Relaxed structures: P4/nmm LaCuOS(102) on Pnma Sb2Se3(100)

1 cell of LaCuOS(102) on 1 of Sb2Se3(100), with [010] along [010]; the film is strained by +0.7% and +0.3% in the plane and −0.2% along its normal. The learned potential PET-MAD placed the film on the substrate, for up to three pairs of terminations. DFT then relaxed up to 6 Å on each side of the interface, with the rest of the substrate held and the rest of the film rigid, and the same atoms of each slab alone.

The interface (14 Cu, 14 La, 14 O, 14 S, 16 Sb and 24 Se atoms), relaxed in r2SCAN+rVV10:
96
Lattice="3.9915 0 0 0 11.6356 0 0 0 57.6" pbc="T T F"
Se 0.994 2.22 7.051
Sb 2.986 0.526 7.923
Se 2.988 5.281 7.869
Se 0.998 10.084 9.047
Sb 0.992 4.043 9.113
Sb 2.988 7.879 10.03
Se 2.992 1.492 10.302
Se 0.994 6.416 11.133
Sb 0.993 11.212 11.376
Se 2.994 9.385 12.201
Se 0.998 3.567 13.155
Sb 2.994 5.378 13.935
Se 2.994 0.633 14.147
Se 0.998 7.304 15.036
Sb 0.998 1.996 15.317
Sb 2.994 9.64 16.036
Se 2.994 4.331 16.316
Se 0.998 11.002 17.206
Sb 0.998 6.258 17.418
Se 2.994 8.068 18.197
Se 0.998 2.251 19.152
Sb 2.994 0.44 19.931
Se 2.994 5.184 20.143
Se 0.998 10.149 21.033
Sb 0.998 3.822 21.313
Sb 2.994 7.814 22.032
Se 2.994 1.487 22.313
Se 0.998 6.451 23.202
Sb 0.998 11.196 23.415
Se 2.994 9.385 24.194
Se 1.057 3.57 25.121
Sb 3.064 5.442 25.907
Se 3.05 0.654 26.177
Se 1.058 7.256 27.006
Sb 1.053 2.098 27.289
Sb 3.059 9.801 27.96
Se 3.054 4.326 28.277
Se 1.062 11.023 29.311
Sb 1.054 6.218 29.423
Se 3.053 8.025 30.031
O 3.071 1.018 31.708
S 3.071 4.352 32.243
Cu 3.07 6.629 32.29
La 3.072 10.387 32.355
La 1.076 1.895 32.489
S 1.073 7.702 32.885
O 1.076 11.282 33.15
Cu 1.075 5.266 33.294
Cu 3.073 4.056 34.621
O 3.072 9.96 34.648
S 3.073 1.738 35.165
La 3.072 7.661 35.294
La 1.076 10.866 35.532
S 1.077 5.043 35.639
Cu 1.078 2.712 36.109
O 1.076 8.611 36.163
Cu 3.073 1.374 37.582
O 3.072 7.2 37.579
S 3.072 10.674 38.102
La 3.074 4.928 38.152
La 1.076 8.112 38.444
S 1.076 2.363 38.494
Cu 1.076 0.018 39.018
O 1.077 5.834 39.018
O 3.072 4.481 40.465
Cu 3.073 10.291 40.468
La 3.074 2.209 41.038
S 3.072 7.954 40.988
La 1.076 5.393 41.331
S 1.076 11.279 41.38
O 1.077 3.115 41.904
Cu 1.076 8.935 41.904
O 3.072 1.762 43.351
Cu 3.073 7.572 43.354
S 3.072 5.235 43.874
La 3.074 11.125 43.924
La 1.076 2.674 44.217
S 1.076 8.56 44.266
O 1.077 0.396 44.79
Cu 1.076 6.216 44.79
O 3.072 10.66 46.229
Cu 3.077 4.855 46.26
S 3.076 2.518 46.681
La 3.072 8.38 46.769
La 1.074 11.6 47.079
S 1.083 5.882 47.15
Cu 1.078 3.547 47.651
O 1.077 9.287 47.663
Cu 3.072 2.336 49.02
O 3.073 7.952 49.127
S 3.074 11.466 49.723
La 3.071 5.69 49.797
La 1.076 8.849 49.903
Cu 1.078 0.974 50.01
S 1.077 3.272 49.991
O 1.079 6.613 50.575

The strained slab of P4/nmm LaCuOS(102) alone (14 Cu, 14 La, 14 O and 14 S atoms), relaxed in r2SCAN+rVV10:
56
Lattice="3.9915 0 0 0 11.6356 0 0 0 32" pbc="T T F"
O 3.077 0.951 6.576
Cu 3.077 6.623 7.148
S 3.077 4.325 7.175
La 3.076 10.344 7.269
La 1.079 1.879 7.367
S 1.081 7.763 7.402
O 1.081 11.254 8.031
Cu 1.081 5.235 8.12
Cu 3.079 4.015 9.503
O 3.077 9.927 9.51
S 3.076 1.695 10.021
La 3.077 7.608 10.096
La 1.081 10.841 10.405
S 1.083 5.063 10.482
Cu 1.08 2.724 10.916
O 1.081 8.552 10.946
Cu 3.079 1.351 12.396
O 3.078 7.176 12.393
S 3.078 10.65 12.916
La 3.079 4.904 12.966
S 1.081 2.339 13.309
La 1.082 8.089 13.259
O 1.083 5.811 13.832
Cu 1.082 11.63 13.832
O 3.078 4.457 15.279
Cu 3.079 10.267 15.282
S 3.078 7.931 15.803
La 3.079 2.185 15.853
La 1.082 5.37 16.145
S 1.081 11.255 16.195
O 1.083 3.092 16.718
Cu 1.082 8.911 16.718
O 3.078 1.738 18.165
Cu 3.079 7.548 18.169
S 3.078 5.212 18.689
La 3.079 11.102 18.739
La 1.082 2.65 19.031
S 1.081 8.536 19.081
O 1.083 0.372 19.605
Cu 1.082 6.192 19.605
O 3.078 10.637 21.044
Cu 3.082 4.831 21.075
S 3.081 2.495 21.495
La 3.078 8.356 21.583
La 1.079 11.576 21.894
S 1.088 5.858 21.965
Cu 1.083 3.523 22.465
O 1.083 9.263 22.477
Cu 3.078 2.312 23.834
O 3.079 7.929 23.942
S 3.079 11.443 24.537
La 3.077 5.666 24.611
La 1.081 8.825 24.717
Cu 1.084 0.95 24.825
S 1.082 3.248 24.806
O 1.085 6.589 25.39
